Relaxed structures from a DFT study of Sn on Se's site in free-standing monolayer 1T-PtSe2

They can include metastable forms and reference structures, such as a clean host or a free molecule. Learned potentials proposed many of the starting structures, and made any amorphous part.

A slab (Pt25Se49Sn, charge -1, net moment 1 μB), relaxed in r2SCAN+rVV10:
75
Lattice="18.4222 0 0 -9.2111 15.9541 0 0 0 19" pbc="T T F"
Se 3.841 4.341 8.036
Se 14.588 4.341 8.038
Se 9.215 13.648 8.036
Se 9.216 1.064 8.14
Se 7.393 4.253 8.123
Se 11.038 4.253 8.124
Se 9.215 7.443 8.11
Se 5.541 7.46 8.124
Se 12.889 7.46 8.124
Se -3.683 10.632 8.14
Se 0.004 10.632 8.136
Se 3.691 10.633 8.141
Se 7.363 10.616 8.123
Se 11.067 10.616 8.123
Se -1.839 13.825 8.134
Se 1.848 13.825 8.135
Se 5.521 1.06 8.158
Se 12.91 1.06 8.16
Se -1.832 7.435 8.161
Se 1.84 7.436 8.161
Se -5.526 13.834 8.158
Se 5.534 13.834 8.16
Se 1.809 1.084 8.28
Se 16.622 1.084 8.282
Se 0.004 4.209 8.282
Pt 7.379 6.383 9.44
Pt 11.051 6.383 9.441
Pt 9.215 9.563 9.44
Pt 5.557 3.197 9.459
Pt 9.215 3.19 9.461
Pt 12.873 3.197 9.461
Pt 0.004 6.385 9.515
Pt 3.709 6.398 9.46
Pt 14.722 6.398 9.461
Pt -5.524 9.57 9.461
Pt -1.838 9.573 9.467
Pt 1.846 9.573 9.467
Pt 5.532 9.57 9.462
Pt 7.367 12.734 9.46
Pt 11.063 12.734 9.458
Pt -3.678 12.761 9.465
Pt 0.004 12.761 9.46
Pt 3.686 12.761 9.467
Pt -5.518 15.949 9.511
Pt 5.527 15.95 9.514
Pt -1.837 15.95 9.465
Pt 1.845 15.95 9.467
Pt 1.913 3.227 9.556
Pt 16.517 3.228 9.558
Pt 9.216 15.875 9.556
Se 3.75 2.142 10.817
Se 7.38 2.115 10.802
Se 11.05 2.115 10.803
Se 14.68 2.142 10.819
Se 5.548 5.325 10.772
Se 9.215 5.319 10.773
Se 12.881 5.326 10.773
Se -1.884 5.361 10.82
Se 1.892 5.36 10.819
Se -3.676 8.518 10.803
Se 0.004 8.532 10.804
Se 3.684 8.518 10.803
Se 7.376 8.505 10.773
Se 11.054 8.505 10.773
Se -5.51 11.697 10.802
Se -1.835 11.7 10.786
Se 1.842 11.7 10.787
Se 5.519 11.696 10.803
Se 9.215 11.677 10.772
Se -7.348 14.826 10.817
Se 7.358 14.827 10.818
Se -3.659 14.876 10.801
Se 0.004 14.884 10.786
Se 3.667 14.876 10.803
Sn 0.004 2.125 10.964

A slab (Pt25Se49Sn, charge -1, net moment 1 μB), relaxed in r2SCAN+rVV10:
75
Lattice="18.4222 0 0 -9.2111 15.9541 0 0 0 19" pbc="T T F"
Se 9.211 13.579 7.905
Se 3.822 4.331 7.968
Se 14.595 4.335 7.963
Se -1.853 7.454 8.042
Se 1.853 7.453 8.043
Se 0.001 10.646 8.04
Se 1.787 1.078 8.125
Se 5.511 1.069 8.075
Se 9.212 1.073 8.082
Se 12.913 1.069 8.076
Se 16.639 1.081 8.129
Se 7.385 4.24 8.092
Se 11.036 4.239 8.091
Se -0.001 4.255 8.065
Se 5.543 7.447 8.067
Se 9.21 7.423 8.072
Se 12.878 7.447 8.064
Se -3.698 10.634 8.059
Se 3.698 10.635 8.06
Se 7.358 10.602 8.061
Se 11.063 10.602 8.06
Se -5.537 13.828 8.062
Se -1.846 13.836 8.052
Se 1.848 13.837 8.053
Se 5.539 13.83 8.065
Pt 7.361 0.001 9.391
Pt 11.063 0.002 9.391
Pt 14.761 0 9.398
Pt -1.807 3.216 9.389
Pt 1.808 3.212 9.383
Pt 5.513 3.195 9.394
Pt 9.211 3.181 9.428
Pt 12.908 3.196 9.393
Pt -3.689 6.387 9.371
Pt -0.001 6.397 9.361
Pt 3.688 6.385 9.373
Pt 7.369 6.372 9.402
Pt 11.052 6.372 9.4
Pt -1.842 9.579 9.369
Pt 1.843 9.579 9.37
Pt 5.525 9.563 9.397
Pt 9.211 9.556 9.383
Pt 12.897 9.563 9.395
Pt 7.37 12.734 9.371
Pt 11.054 12.733 9.37
Pt -3.689 12.766 9.378
Pt 0.001 12.769 9.372
Pt 3.69 12.767 9.379
Pt 9.214 15.926 9.439
Pt -5.548 15.952 9.396
Se 3.643 2.138 10.706
Se 7.348 2.112 10.741
Se 11.073 2.112 10.741
Se 14.777 2.141 10.707
Se -1.835 5.332 10.685
Se 1.832 5.328 10.686
Se 5.513 5.32 10.717
Se 9.211 5.315 10.74
Se 12.909 5.321 10.715
Se -3.66 8.507 10.718
Se 0 8.525 10.692
Se 3.659 8.506 10.72
Se 7.366 8.503 10.719
Se 11.056 8.503 10.718
Se -5.512 11.7 10.723
Se -1.838 11.704 10.695
Se 1.839 11.704 10.696
Se 5.513 11.7 10.725
Se 9.212 11.684 10.69
Se -7.375 14.844 10.7
Se 7.379 14.846 10.702
Se -3.689 14.885 10.708
Se 0 14.888 10.705
Se 3.691 14.886 10.709
Sn -0.006 2.054 11.095

A slab (Pt25Se49Sn, charge -1, net moment 1 μB), relaxed in HSE06:
75
Lattice="18.4601 0 0 -9.23 15.9869 0 0 0 19" pbc="T T F"
Se 14.565 4.387 7.935
Se 9.235 13.619 7.937
Se 3.811 4.333 8.022
Se 1.829 1.093 8.143
Se 5.539 1.074 8.087
Se 9.234 1.078 8.089
Se 12.933 1.075 8.087
Se 0.014 4.234 8.146
Se 7.396 4.27 8.094
Se 11.048 4.263 8.093
Se -1.846 7.459 8.086
Se 1.853 7.457 8.092
Se 5.548 7.47 8.098
Se 9.222 7.457 8.089
Se 12.905 7.481 8.087
Se 7.369 10.635 8.097
Se 11.084 10.633 8.088
Se -3.699 10.653 8.086
Se 0.009 10.658 8.072
Se 3.704 10.655 8.094
Se -5.539 13.855 8.083
Se -1.84 13.861 8.069
Se 1.858 13.861 8.072
Se 5.552 13.86 8.089
Se 16.667 1.097 8.159
Pt 7.387 0 9.382
Pt 11.084 0.004 9.382
Pt 14.783 0.009 9.394
Pt -1.854 3.22 9.414
Pt 1.878 3.214 9.405
Pt 5.545 3.204 9.389
Pt 9.227 3.196 9.407
Pt 12.908 3.212 9.375
Pt -0.002 6.395 9.397
Pt 3.701 6.396 9.393
Pt 7.386 6.396 9.401
Pt 11.07 6.397 9.387
Pt 14.751 6.414 9.374
Pt -5.537 9.593 9.401
Pt -1.842 9.595 9.38
Pt 1.847 9.594 9.387
Pt 5.535 9.59 9.412
Pt 9.229 9.587 9.39
Pt -3.687 12.791 9.378
Pt 0.006 12.793 9.372
Pt 3.699 12.795 9.384
Pt 7.39 12.771 9.379
Pt 11.084 12.766 9.374
Pt -9.213 15.97 9.412
Pt -5.538 15.985 9.393
Se 3.697 2.128 10.7
Se 7.37 2.118 10.706
Se 11.074 2.119 10.707
Se 14.756 2.155 10.674
Se -1.871 5.348 10.676
Se 1.846 5.332 10.702
Se 5.541 5.329 10.707
Se 9.23 5.33 10.705
Se 12.921 5.337 10.673
Se -3.671 8.541 10.71
Se -0.002 8.539 10.688
Se 3.673 8.52 10.711
Se 7.386 8.525 10.708
Se 11.078 8.527 10.696
Se -5.514 11.735 10.709
Se -1.836 11.73 10.677
Se 1.845 11.729 10.681
Se 5.527 11.73 10.712
Se 9.238 11.72 10.676
Se -7.378 14.892 10.674
Se -3.681 14.914 10.684
Se 0.004 14.919 10.678
Se 3.693 14.923 10.684
Se 7.399 14.903 10.675
Sn -0.105 2.072 11.065

A slab (Pt25Se49Sn, charge -2), relaxed in r2SCAN+rVV10:
75
Lattice="18.4222 0 0 -9.2111 15.9541 0 0 0 19" pbc="T T F"
Se 3.911 4.39 7.934
Se 14.499 4.392 7.93
Se 9.206 13.565 7.936
Se 5.52 1.075 8.102
Se 9.207 1.083 8.106
Se 12.895 1.075 8.101
Se 7.392 4.26 8.109
Se 11.022 4.26 8.109
Se -1.852 7.441 8.1
Se 1.844 7.441 8.101
Se 9.207 7.448 8.106
Se 5.539 7.47 8.109
Se 12.875 7.47 8.108
Se -3.703 10.631 8.105
Se -0.004 10.635 8.078
Se 3.694 10.63 8.106
Se 7.354 10.614 8.109
Se 11.06 10.614 8.109
Se -5.54 13.828 8.101
Se -1.85 13.831 8.078
Se 1.842 13.831 8.079
Se 5.531 13.827 8.102
Se 1.798 1.089 8.174
Se 16.616 1.089 8.173
Se -0.004 4.21 8.173
Pt 3.675 0.006 9.43
Pt 7.363 0.002 9.416
Pt 11.051 0.002 9.416
Pt 14.74 0.006 9.43
Pt 5.541 3.202 9.415
Pt 9.207 3.194 9.448
Pt 12.874 3.202 9.414
Pt -0.004 6.377 9.428
Pt 3.696 6.395 9.414
Pt 7.368 6.386 9.429
Pt 11.046 6.386 9.428
Pt 14.718 6.395 9.413
Pt -1.845 9.573 9.415
Pt 1.837 9.573 9.415
Pt 5.523 9.575 9.448
Pt 9.207 9.571 9.43
Pt 12.891 9.575 9.448
Pt 7.363 12.746 9.415
Pt 11.051 12.746 9.415
Pt -3.689 12.768 9.415
Pt -0.004 12.766 9.402
Pt 3.681 12.768 9.416
Pt 1.854 3.202 9.459
Pt 16.561 3.201 9.459
Pt 9.208 15.938 9.46
Se 3.695 2.148 10.729
Se 14.72 2.149 10.728
Se -1.869 5.323 10.727
Se 1.861 5.324 10.729
Se 5.523 5.321 10.738
Se 12.891 5.321 10.737
Se -0.004 8.522 10.74
Se -1.839 11.706 10.732
Se 1.831 11.706 10.733
Se 9.207 11.701 10.738
Se -7.381 14.871 10.73
Se -3.679 14.887 10.741
Se -0.004 14.885 10.733
Se 3.671 14.887 10.741
Se 7.373 14.871 10.73
Se 7.355 2.104 10.777
Se 11.059 2.104 10.777
Se 9.207 5.319 10.762
Se -3.662 8.516 10.776
Se 3.653 8.516 10.776
Se 7.363 8.512 10.763
Se 11.051 8.512 10.762
Se -5.513 11.724 10.777
Se 5.505 11.723 10.777
Sn -0.003 2.128 11.07

A slab (Pt25Se49Sn, charge +2), relaxed in HSE06:
75
Lattice="18.4601 0 0 -9.23 15.9869 0 0 0 19" pbc="T T F"
Se 1.854 1.061 7.683
Se 16.608 1.071 7.714
Se -0.007 4.266 7.714
Se 5.53 1.072 7.812
Se 9.221 1.068 7.833
Se 12.917 1.069 7.803
Se 14.805 4.242 7.829
Se 3.664 4.254 7.831
Se 11.074 4.261 7.835
Se -1.851 7.463 7.803
Se 1.842 7.461 7.823
Se 9.214 7.47 7.848
Se 12.923 7.463 7.835
Se -3.699 10.664 7.833
Se -0.003 10.66 7.843
Se -5.547 13.859 7.812
Se -1.851 13.858 7.838
Se 1.842 13.857 7.843
Se 5.536 13.859 7.823
Se 9.224 13.884 7.831
Se 7.341 4.251 7.868
Se 5.505 7.463 7.867
Se 3.685 10.662 7.857
Se 7.366 10.685 7.867
Se 11.065 10.701 7.868
Pt 0.002 0.122 9.031
Pt 1.741 3.135 9.031
Pt -1.793 3.167 9.032
Pt 3.678 0.008 9.082
Pt 7.374 0.007 9.132
Pt 11.076 0.009 9.129
Pt 14.775 0.022 9.083
Pt 5.503 3.207 9.142
Pt 9.222 3.201 9.14
Pt 12.945 3.203 9.113
Pt -0.015 6.378 9.083
Pt 3.66 6.364 9.146
Pt 11.072 6.397 9.137
Pt 14.775 6.372 9.113
Pt -1.854 9.587 9.129
Pt 1.837 9.587 9.144
Pt 12.915 9.597 9.141
Pt -3.703 12.794 9.132
Pt -0.005 12.793 9.143
Pt 3.692 12.8 9.144
Pt 7.394 12.833 9.146
Pt 11.05 12.815 9.142
Pt 7.369 6.397 9.151
Pt 5.525 9.6 9.168
Pt 9.22 9.604 9.151
Se 3.561 2.089 10.443
Se 7.357 2.144 10.436
Se 14.846 2.136 10.396
Se 11.093 2.154 10.416
Se 1.765 5.241 10.409
Se -1.811 5.259 10.396
Se 9.227 5.338 10.447
Se 12.926 5.327 10.433
Se -3.702 8.5 10.416
Se -0.015 8.492 10.422
Se 3.675 8.501 10.448
Se 11.067 8.524 10.447
Se -5.562 11.741 10.436
Se -1.862 11.72 10.436
Se 1.844 11.725 10.446
Se 5.552 11.751 10.448
Se -3.722 14.938 10.421
Se -0.005 14.936 10.436
Se 3.714 14.952 10.422
Se 7.42 15.035 10.409
Se -7.412 15.056 10.443
Se 5.516 5.323 10.46
Se 7.386 8.525 10.454
Se 9.224 11.746 10.46
Sn 0.733 1.708 11.317

A slab (Pt25Se49Sn, charge +1, net moment 1 μB), relaxed in HSE06:
75
Lattice="18.4601 0 0 -9.23 15.9869 0 0 0 19" pbc="T T F"
Se 3.795 4.323 7.986
Se 7.396 4.262 8.035
Se 11.064 4.262 8.035
Se 14.665 4.323 7.986
Se 5.541 7.473 8.037
Se 9.23 7.461 8.019
Se 12.919 7.473 8.036
Se 7.375 10.648 8.035
Se 11.085 10.648 8.035
Se 9.23 13.724 7.974
Se 1.817 1.086 8.144
Se 5.528 1.061 8.062
Se 9.23 1.062 8.054
Se 12.932 1.06 8.062
Se 16.643 1.086 8.144
Se -1.834 7.452 8.066
Se 1.834 7.452 8.066
Se -3.688 10.659 8.055
Se 0 10.657 8.061
Se 3.689 10.659 8.055
Se -5.538 13.869 8.061
Se -1.846 13.855 8.06
Se 1.846 13.855 8.06
Se 5.538 13.868 8.06
Se 0 4.224 8.153
Pt 5.549 3.209 9.343
Pt 12.911 3.209 9.342
Pt 3.707 6.398 9.345
Pt 7.389 6.398 9.331
Pt 11.071 6.398 9.331
Pt 14.753 6.398 9.344
Pt 9.23 9.587 9.33
Pt 7.39 12.776 9.339
Pt 11.07 12.776 9.339
Pt 3.694 0 9.388
Pt 7.384 0 9.36
Pt 11.076 0 9.36
Pt 14.766 0 9.388
Pt 1.881 3.213 9.428
Pt 9.23 3.196 9.353
Pt 16.58 3.213 9.428
Pt 0 6.395 9.394
Pt -5.536 9.594 9.354
Pt -1.845 9.591 9.362
Pt 1.845 9.591 9.362
Pt 5.536 9.594 9.354
Pt -3.692 12.79 9.36
Pt 0 12.789 9.363
Pt 3.692 12.79 9.36
Pt 9.23 15.955 9.415
Se 9.23 5.338 10.642
Se 7.392 8.523 10.642
Se 11.068 8.523 10.642
Se 9.23 11.706 10.648
Se 3.724 2.136 10.692
Se 7.38 2.137 10.657
Se 11.08 2.137 10.657
Se 14.736 2.136 10.691
Se 5.556 5.339 10.65
Se 12.904 5.339 10.65
Se -1.868 5.35 10.695
Se 1.868 5.35 10.695
Se -3.695 8.52 10.659
Se 0 8.537 10.673
Se 3.695 8.52 10.659
Se -5.546 11.727 10.656
Se -1.85 11.722 10.662
Se 1.85 11.722 10.662
Se 5.546 11.727 10.656
Se -7.378 14.896 10.686
Se -3.683 14.916 10.67
Se 0 14.925 10.662
Se 3.683 14.916 10.67
Se 7.378 14.896 10.685
Sn 0 2.132 11.026

A slab (Pt25Se49Sn, charge +1, net moment 1 μB), relaxed in HSE06:
75
Lattice="18.4601 0 0 -9.23 15.9869 0 0 0 19" pbc="T T F"
Se 1.863 1.064 7.889
Se 5.554 1.063 7.938
Se 12.909 1.064 7.941
Se 16.602 1.07 7.896
Se -0.002 4.208 7.944
Se 3.777 4.306 7.902
Se 14.677 4.31 7.898
Se 9.231 1.066 7.966
Se 7.396 4.273 7.969
Se 11.063 4.273 7.968
Se -1.844 7.44 7.967
Se 1.844 7.439 7.969
Se 5.533 7.473 7.995
Se 9.228 7.48 7.987
Se 12.923 7.474 7.991
Se -3.693 10.647 7.983
Se 0.001 10.641 7.976
Se 3.693 10.647 7.986
Se 7.38 10.671 8.004
Se 11.078 10.67 8.001
Se -5.538 13.845 7.953
Se -1.843 13.843 7.967
Se 1.846 13.844 7.969
Se 5.54 13.848 7.958
Se 9.23 13.837 7.957
Pt 3.699 0.003 9.225
Pt 14.764 0.006 9.23
Pt 0.005 0.076 9.189
Pt 1.832 3.135 9.226
Pt 16.624 3.143 9.232
Pt 5.543 3.2 9.246
Pt 12.916 3.202 9.247
Pt 9.23 3.196 9.275
Pt -0.001 6.356 9.255
Pt 3.694 6.37 9.269
Pt 7.385 6.401 9.282
Pt 11.073 6.401 9.281
Pt 14.763 6.373 9.266
Pt -5.536 9.597 9.301
Pt -1.844 9.573 9.276
Pt 1.845 9.572 9.277
Pt 5.536 9.597 9.304
Pt 9.229 9.605 9.3
Pt -7.395 12.815 9.276
Pt -3.692 12.785 9.27
Pt 0.001 12.778 9.273
Pt 3.694 12.786 9.273
Pt 7.397 12.817 9.279
Pt -1.844 15.982 9.261
Pt 1.846 15.982 9.262
Se 3.68 2.116 10.538
Se 14.778 2.12 10.542
Se -7.402 15.005 10.546
Se 7.409 15.009 10.549
Se 7.374 2.127 10.565
Se 11.086 2.128 10.566
Se -1.828 5.268 10.561
Se 1.823 5.26 10.561
Se 5.543 5.315 10.576
Se 9.23 5.331 10.581
Se 12.916 5.318 10.574
Se -3.687 8.503 10.584
Se 0 8.488 10.568
Se 3.685 8.502 10.587
Se 7.388 8.527 10.602
Se 11.071 8.527 10.599
Se -5.549 11.746 10.582
Se -1.848 11.712 10.574
Se 1.849 11.712 10.575
Se 5.55 11.746 10.586
Se 9.232 11.748 10.601
Se -3.7 14.927 10.556
Se 0.001 14.917 10.568
Se 3.702 14.928 10.559
Sn -0.003 2.28 11.111

A slab (Pt25Se49Sn, net moment 2 μB), relaxed in HSE06:
75
Lattice="18.4601 0 0 -9.23 15.9869 0 0 0 19" pbc="T T F"
Se 9.229 13.673 8.022
Se 3.805 4.334 8.067
Se 7.398 4.251 8.137
Se 11.065 4.253 8.135
Se 14.659 4.331 8.068
Se 9.233 7.444 8.106
Se -1.842 7.468 8.141
Se 1.842 7.47 8.139
Se 5.553 7.465 8.111
Se 12.912 7.465 8.116
Se 7.375 10.631 8.106
Se 11.09 10.634 8.112
Se -3.694 10.666 8.134
Se -0.002 10.672 8.133
Se 3.693 10.664 8.129
Se -1.851 13.868 8.144
Se 1.845 13.867 8.14
Se 5.539 13.868 8.148
Se 5.516 1.067 8.169
Se 9.228 1.067 8.153
Se 12.938 1.066 8.161
Se 0.001 4.256 8.229
Se -5.543 13.873 8.157
Se 1.797 1.097 8.273
Se 16.654 1.091 8.259
Pt 5.542 3.211 9.446
Pt 12.92 3.209 9.442
Pt 3.709 6.419 9.425
Pt 7.39 6.393 9.42
Pt 11.073 6.392 9.423
Pt 14.755 6.411 9.427
Pt -5.536 9.588 9.431
Pt -1.846 9.604 9.438
Pt 1.846 9.605 9.435
Pt 5.538 9.588 9.424
Pt 9.231 9.576 9.405
Pt -3.694 12.794 9.445
Pt -0.002 12.799 9.441
Pt 3.69 12.792 9.439
Pt 7.376 12.75 9.419
Pt 11.079 12.754 9.425
Pt 3.68 0 9.494
Pt 7.378 0.004 9.456
Pt 11.079 0.003 9.452
Pt 9.231 3.194 9.456
Pt 16.578 3.248 9.499
Pt 1.884 3.259 9.511
Pt 0.002 6.419 9.466
Pt 9.222 15.897 9.518
Pt 5.544 15.982 9.484
Se 5.547 5.349 10.737
Se 9.231 5.337 10.739
Se 12.917 5.344 10.739
Se -3.686 8.53 10.743
Se 3.688 8.537 10.74
Se 7.387 8.522 10.718
Se 11.073 8.521 10.722
Se 0.001 8.557 10.748
Se -5.529 11.711 10.748
Se -1.846 11.729 10.742
Se 1.844 11.73 10.74
Se 5.525 11.711 10.742
Se 9.227 11.693 10.709
Se 0 14.926 10.75
Se 7.379 2.136 10.762
Se 11.086 2.135 10.759
Se 14.755 2.142 10.781
Se 3.711 2.151 10.788
Se -1.865 5.375 10.767
Se 1.875 5.389 10.767
Se -7.378 14.845 10.77
Se 7.367 14.839 10.763
Se -3.687 14.914 10.763
Se 3.684 14.911 10.757
Sn 0.018 2.048 10.978

A slab (Pt25Se49Sn), relaxed in HSE06:
75
Lattice="18.4601 0 0 -9.23 15.9869 0 0 0 19" pbc="T T F"
Se 0.001 4.357 7.909
Se 9.231 13.616 7.868
Se 3.707 4.279 8.03
Se 14.756 4.28 8.031
Se 5.552 7.438 8.039
Se 12.912 7.438 8.042
Se -1.87 7.508 7.98
Se 1.872 7.508 7.978
Se 7.377 10.61 8.014
Se 11.087 10.61 8.015
Se -3.707 10.678 8.022
Se 0.001 10.701 8.007
Se 3.71 10.678 8.02
Se -5.55 13.87 8.03
Se -1.854 13.891 8.039
Se 1.855 13.892 8.039
Se 5.552 13.87 8.03
Se 1.761 1.078 8.071
Se 5.502 1.086 8.074
Se 9.231 1.082 8.087
Se 12.96 1.086 8.075
Se 16.701 1.078 8.072
Se 7.37 4.224 8.114
Se 11.093 4.225 8.116
Se 9.232 7.403 8.059
Pt 3.641 0.005 9.348
Pt 14.821 0.004 9.348
Pt -1.714 3.258 9.27
Pt 1.718 3.259 9.268
Pt -3.675 6.406 9.322
Pt 3.678 6.406 9.32
Pt 0.001 6.459 9.252
Pt -5.532 9.58 9.332
Pt -1.848 9.626 9.307
Pt 1.85 9.626 9.305
Pt 5.535 9.58 9.33
Pt 9.232 9.561 9.32
Pt 7.387 12.745 9.303
Pt 11.076 12.745 9.304
Pt -3.703 12.807 9.33
Pt 0.001 12.819 9.33
Pt 3.705 12.807 9.329
Pt 7.365 0.017 9.365
Pt 11.098 0.017 9.365
Pt 5.477 3.204 9.389
Pt 9.232 3.187 9.417
Pt 12.986 3.203 9.39
Pt 7.377 6.375 9.375
Pt 11.086 6.375 9.377
Pt 9.231 15.925 9.378
Se -1.781 5.365 10.592
Se 1.785 5.365 10.589
Se -3.663 8.532 10.628
Se 3.666 8.532 10.625
Se 7.379 8.521 10.641
Se 11.083 8.521 10.643
Se 0.002 8.561 10.597
Se -5.526 11.712 10.637
Se -1.845 11.744 10.624
Se 1.848 11.744 10.623
Se 5.528 11.711 10.635
Se 9.231 11.692 10.596
Se -7.394 14.848 10.629
Se 7.396 14.847 10.629
Se -3.724 14.931 10.643
Se 3.726 14.93 10.643
Se 3.535 2.144 10.652
Se 7.344 2.136 10.693
Se 11.119 2.135 10.693
Se 14.928 2.143 10.653
Se 5.494 5.347 10.674
Se 9.231 5.333 10.701
Se 12.968 5.346 10.676
Se 0.001 14.938 10.65
Sn 0.005 1.913 11.132

A slab (Pt25Se49Sn, charge -1, net moment 1 μB), relaxed in HSE06:
75
Lattice="18.4601 0 0 -9.23 15.9869 0 0 0 19" pbc="T T F"
Se 3.846 4.352 8.077
Se 14.609 4.356 8.069
Se 9.23 7.461 8.149
Se 9.231 13.671 8.069
Se 5.53 1.066 8.194
Se 9.229 1.07 8.174
Se 12.929 1.066 8.189
Se 7.406 4.266 8.161
Se 11.052 4.266 8.159
Se -1.841 7.454 8.193
Se 1.842 7.454 8.194
Se 5.551 7.478 8.161
Se 12.909 7.479 8.161
Se 7.375 10.636 8.159
Se 11.086 10.637 8.161
Se -3.695 10.656 8.176
Se 0 10.656 8.167
Se 3.695 10.655 8.174
Se -5.541 13.863 8.193
Se -1.848 13.856 8.167
Se 1.847 13.856 8.165
Se 5.541 13.861 8.189
Se 1.812 1.088 8.311
Se 16.65 1.086 8.306
Se 0.002 4.222 8.311
Pt 5.568 3.207 9.474
Pt 9.23 3.198 9.477
Pt 12.891 3.206 9.469
Pt 16.538 3.241 9.547
Pt 0 6.4 9.524
Pt 3.715 6.417 9.474
Pt 7.391 6.399 9.458
Pt 11.069 6.399 9.457
Pt 14.745 6.417 9.472
Pt -5.539 9.592 9.478
Pt -1.845 9.595 9.479
Pt 1.845 9.595 9.478
Pt 5.539 9.592 9.477
Pt 9.23 9.584 9.457
Pt -3.689 12.789 9.479
Pt 0 12.79 9.468
Pt 3.689 12.789 9.476
Pt 7.376 12.758 9.469
Pt 11.083 12.759 9.472
Pt 9.229 15.899 9.547
Pt -5.534 15.985 9.524
Pt -1.844 15.985 9.478
Pt 1.844 15.985 9.476
Pt 5.533 15.984 9.517
Pt 1.923 3.242 9.556
Se 3.757 2.149 10.808
Se 7.394 2.119 10.795
Se 11.066 2.119 10.793
Se 14.705 2.148 10.8
Se 5.556 5.339 10.766
Se 9.23 5.332 10.768
Se 12.905 5.338 10.763
Se -1.893 5.373 10.804
Se 1.893 5.377 10.808
Se -3.686 8.541 10.796
Se 3.686 8.542 10.795
Se 7.387 8.525 10.769
Se 11.073 8.525 10.769
Se 0 8.55 10.792
Se -5.522 11.722 10.796
Se -1.841 11.727 10.776
Se 1.841 11.727 10.775
Se 5.522 11.722 10.793
Se 9.229 11.705 10.763
Se -7.369 14.858 10.804
Se -3.671 14.909 10.792
Se 0.001 14.915 10.775
Se 3.672 14.91 10.788
Se 7.367 14.858 10.8
Sn -0.002 2.13 10.931

A slab (Pt25Se49Sn, charge -1, net moment 1 μB), relaxed in HSE06:
75
Lattice="18.4601 0 0 -9.23 15.9869 0 0 0 19" pbc="T T F"
Se 3.852 4.355 8.071
Se 14.609 4.355 8.071
Se 9.23 7.461 8.149
Se 9.23 13.671 8.072
Se 5.53 1.066 8.192
Se 9.23 1.07 8.174
Se 12.93 1.066 8.191
Se 7.407 4.266 8.161
Se 11.053 4.266 8.16
Se -1.842 7.454 8.191
Se 1.842 7.454 8.191
Se 5.552 7.479 8.161
Se 12.908 7.479 8.16
Se 7.375 10.637 8.161
Se 11.085 10.637 8.161
Se -3.695 10.656 8.174
Se 0 10.656 8.165
Se 3.696 10.656 8.174
Se -5.542 13.862 8.192
Se -1.848 13.856 8.165
Se 1.848 13.856 8.165
Se 5.542 13.862 8.192
Se 1.811 1.086 8.309
Se 16.649 1.086 8.309
Se 0 4.222 8.309
Pt 1.922 3.242 9.549
Pt 5.569 3.206 9.472
Pt 9.23 3.198 9.477
Pt 12.892 3.206 9.471
Pt 16.537 3.242 9.549
Pt 0 6.4 9.522
Pt 3.715 6.417 9.472
Pt 7.391 6.399 9.458
Pt 11.069 6.399 9.458
Pt 14.745 6.417 9.471
Pt -5.539 9.592 9.477
Pt -1.845 9.595 9.477
Pt 1.845 9.595 9.477
Pt 5.539 9.592 9.477
Pt 9.23 9.584 9.458
Pt -3.689 12.789 9.477
Pt 0 12.79 9.467
Pt 3.689 12.789 9.477
Pt 7.376 12.759 9.472
Pt 11.084 12.759 9.472
Pt 9.23 15.899 9.549
Pt -5.534 15.984 9.522
Pt -1.844 15.985 9.477
Pt 1.844 15.985 9.477
Pt 5.534 15.984 9.522
Se 3.755 2.149 10.804
Se 7.394 2.119 10.795
Se 11.067 2.119 10.794
Se 14.705 2.149 10.804
Se 5.555 5.339 10.764
Se 9.23 5.332 10.769
Se 12.905 5.339 10.764
Se -1.893 5.375 10.804
Se 1.893 5.375 10.804
Se -3.685 8.541 10.794
Se 3.685 8.541 10.795
Se 7.386 8.525 10.769
Se 11.074 8.525 10.769
Se 0 8.55 10.79
Se -5.522 11.722 10.795
Se -1.841 11.727 10.774
Se 1.841 11.727 10.774
Se 5.522 11.722 10.795
Se 9.23 11.704 10.764
Se -7.368 14.858 10.804
Se -3.671 14.909 10.79
Se 0 14.915 10.774
Se 3.671 14.909 10.79
Se 7.368 14.858 10.804
Sn 0 2.132 10.929

A slab (Pt25Se49Sn, charge -2), relaxed in HSE06:
75
Lattice="18.4601 0 0 -9.23 15.9869 0 0 0 19" pbc="T T F"
Se 3.933 4.402 7.947
Se 14.528 4.402 7.946
Se 9.23 13.577 7.947
Se 5.535 1.074 8.117
Se 9.23 1.081 8.116
Se 12.925 1.074 8.115
Se 7.414 4.267 8.12
Se 11.046 4.267 8.119
Se -1.851 7.455 8.116
Se 1.852 7.455 8.116
Se 5.556 7.485 8.12
Se 9.23 7.461 8.114
Se 12.904 7.485 8.119
Se 7.372 10.63 8.12
Se 11.088 10.63 8.12
Se -3.705 10.651 8.116
Se 0 10.654 8.09
Se 3.705 10.65 8.116
Se -5.546 13.854 8.117
Se -1.85 13.857 8.09
Se 1.849 13.857 8.09
Se 5.546 13.853 8.116
Se 1.804 1.09 8.206
Se 16.656 1.09 8.205
Se 0 4.215 8.205
Pt 3.687 0.003 9.428
Pt 7.383 -0.001 9.406
Pt 11.077 -0.001 9.406
Pt 14.773 0.003 9.426
Pt 5.562 3.207 9.405
Pt 9.23 3.197 9.437
Pt 12.898 3.207 9.404
Pt 0 6.389 9.427
Pt 3.713 6.411 9.405
Pt 7.389 6.398 9.418
Pt 11.071 6.398 9.417
Pt 14.748 6.411 9.405
Pt -5.537 9.593 9.438
Pt -1.844 9.592 9.407
Pt 1.845 9.592 9.407
Pt 5.537 9.593 9.438
Pt 9.23 9.586 9.418
Pt -3.692 12.791 9.407
Pt 0 12.79 9.392
Pt 3.692 12.791 9.406
Pt 7.38 12.764 9.405
Pt 11.08 12.764 9.406
Pt 1.874 3.214 9.455
Pt 16.586 3.214 9.453
Pt 9.23 15.954 9.455
Se 3.719 2.15 10.705
Se 7.382 2.105 10.745
Se 11.079 2.105 10.745
Se 14.741 2.149 10.704
Se -1.875 5.343 10.704
Se 1.875 5.344 10.705
Se 5.542 5.331 10.705
Se 9.23 5.328 10.73
Se 12.918 5.331 10.704
Se -3.667 8.538 10.745
Se 0 8.542 10.712
Se 3.667 8.538 10.746
Se 7.383 8.527 10.73
Se 11.077 8.527 10.73
Se -5.516 11.739 10.746
Se -1.838 11.728 10.701
Se 1.838 11.729 10.701
Se 5.516 11.74 10.746
Se 9.23 11.72 10.705
Se -7.386 14.889 10.705
Se -3.678 14.913 10.712
Se 0 14.912 10.701
Se 3.678 14.914 10.711
Se 7.385 14.889 10.704
Sn 0 2.131 11.054
